Relaxed structures: LaSi on InGaP2(110)

The contact is strained to fit the semiconductor's face, in one or more orientations, and the learned potential PET-MAD chose the terminations. DFT then relaxed each cell, with the semiconductor's middle held.

A periodic cell with two interfaces (Ga13In12La19P28Si12), relaxed in r2SCAN:
84
Lattice="4.002 5.7136 0 -4.002 5.7136 0 -1.1329 -0.1303 44.0885" pbc="T T T"
In -2.001 2.857 0
In 2.001 2.857 0
P 0 4.406 0
P 0 10.119 0
Ga -4.002 5.714 2.001
Ga 0 5.714 2.001
P -2.001 7.021 2.001
P 2.001 7.021 2.001
In -2.001 2.857 4.002
P 0 4.406 4.002
In -2.001 8.57 4.002
P 0 10.119 4.002
Ga -4.002 5.714 6.003
Ga 0 5.714 6.003
P -2.001 7.021 6.003
P 2.001 7.021 6.003
P -0.02 10.005 7.852
In -1.969 2.838 8.026
P -0.008 4.436 8.026
In -2.066 8.507 8.1
Ga -3.964 5.588 9.759
Ga -0.039 5.813 9.98
P 2.086 6.938 9.99
P -2.117 7.035 10.203
P -0.042 9.53 11.335
P -0.06 4.746 12.114
In -1.976 2.507 12.208
In 1.937 3.233 12.742
La -2.804 5.742 12.945
Ga 0.774 6.151 13.972
P 2.882 5.199 14.957
P -1.189 5.224 15.295
La -1.143 2.395 15.646
La -1.015 8.136 15.877
La -3.212 5.372 17.238
La 0.897 5.359 17.22
Si 0.896 2.568 18.357
Si 0.883 8.287 18.382
Si -1.13 1.262 18.954
Si -1.12 6.931 18.966
La -1.119 4.081 20.294
La -1.129 9.81 20.287
La -3.131 6.947 21.454
La 0.881 6.954 21.462
Si -3.13 4.056 22.766
Si 0.876 4.054 22.772
Si -1.126 5.443 23.286
Si 2.875 5.449 23.289
La -1.131 2.542 24.604
La -1.127 8.253 24.603
La -3.128 5.412 25.758
La 0.87 5.411 25.759
Si 0.871 2.568 27.113
Si 0.872 8.282 27.115
Si -1.13 1.272 27.671
Si -1.129 6.986 27.671
La -1.13 4.172 28.868
La -1.13 9.885 28.867
La -3.131 7.096 30.441
La 0.871 7.096 30.44
P -3.132 4.244 30.944
P 0.871 4.244 30.945
P -1.13 1.412 32.514
P -1.13 7.126 32.514
La -1.131 4.238 33.145
La -1.131 9.952 33.146
Ga -3.131 6.95 33.917
Ga 0.871 6.951 33.916
In 0.87 2.774 36.112
P -1.131 4.369 36.061
In 0.87 8.488 36.113
P -1.131 10.083 36.061
Ga -1.133 5.583 38.086
Ga 2.869 5.583 38.086
P -3.134 6.891 38.086
P 0.868 6.891 38.086
In 0.868 2.726 40.087
P -1.133 4.275 40.087
In 0.868 8.44 40.087
P -1.133 9.989 40.087
Ga -1.133 5.583 42.088
Ga 2.869 5.583 42.088
P -3.134 6.891 42.088
P 0.868 6.891 42.088
